Relaxed crystal structures

Ga3AlN4 (Cm), relaxed in HSE06:
{"group": "Cm", "cell": {"a": 11.635, "b": 3.165, "c": 5.479, "beta": 118.09}, "sites": [["Ga", "2a", 0, 0, 0], ["Ga", "2a", 0.2488, 0, 0.5821], ["Ga", "2a", 0.4977, 0, 0.4963], ["Al", "2a", 0.7482, 0, 0.0808], ["N", "2a", 0.191, 0, 0.1841], ["N", "2a", 0.4382, 0, 0.7716], ["N", "2a", 0.688, 0, 0.6938], ["N", "2a", 0.9335, 0, 0.2655]]}

Ga3AlN4 (P-43m), relaxed in HSE06:
{"group": "P-43m", "cell": {"a": 4.464}, "sites": [["Al", "1a", 0, 0, 0], ["Ga", "3c", 0, 0.5, 0.5], ["N", "4e", 0.2448, 0.2448, 0.2448]]}

Ga3AlN4 (P63mc), relaxed in HSE06:
{"group": "P6_3mc", "cell": {"a": 6.327, "c": 5.133}, "sites": [["Al", "2b", "1/3", "2/3", 0], ["Ga", "6c", 0.8327, 0.1673, 0.0004], ["N", "2b", "1/3", "2/3", 0.3683], ["N", "6c", 0.83, 0.17, 0.3815]]}

AlB3N4 (P-43m), relaxed in HSE06:
{"group": "P-43m", "cell": {"a": 3.808}, "sites": [["Al", "1a", 0, 0, 0], ["B", "3c", 0, 0.5, 0.5], ["N", "4e", 0.2684, 0.2684, 0.2684]]}

GaAl3N4 (P63mc), relaxed in HSE06:
{"group": "P6_3mc", "cell": {"a": 6.246, "c": 5.031}, "sites": [["Ga", "2b", "1/3", "2/3", 0], ["Al", "6c", 0.834, 0.166, -0.0006], ["N", "2b", "1/3", "2/3", 0.3901], ["N", "6c", 0.8367, 0.1633, 0.3762]]}

Ga3AlN4 (Pmn21), relaxed in HSE06:
{"group": "Pmn2_1", "cell": {"a": 6.327, "b": 5.478, "c": 5.133}, "sites": [["Al", "2a", 0, 0.8326, 0.5], ["Ga", "2a", 0, 0.1646, 0.0002], ["Ga", "4b", 0.2498, 0.3327, 0.5003], ["N", "2a", 0, 0.8316, 0.8684], ["N", "2a", 0, 0.1583, 0.3812], ["N", "4b", 0.2553, 0.33, 0.8814]]}

ScGa3N4 (P63mc), relaxed in HSE06:
{"group": "P6_3mc", "cell": {"a": 6.547, "c": 5.217}, "sites": [["Sc", "2b", "1/3", "2/3", 0], ["Ga", "6c", 0.8369, 0.1631, 0.007], ["N", "2b", "1/3", "2/3", 0.4069], ["N", "6c", 0.8403, 0.1597, 0.3809]]}

ScN (F-43m), relaxed in HSE06:
{"group": "F-43m", "cell": {"a": 4.864}, "sites": [["Sc", "4a", 0, 0, 0], ["N", "4c", 0.25, 0.25, 0.25]]}

GaAl3N4 (I-42m), relaxed in HSE06:
{"group": "I-42m", "cell": {"a": 4.398, "c": 8.792}, "sites": [["Ga", "2a", 0, 0, 0], ["Al", "2b", 0, 0, 0.5], ["Al", "4d", 0, 0.5, 0.25], ["N", "8i", 0.2563, 0.2563, 0.1277]]}
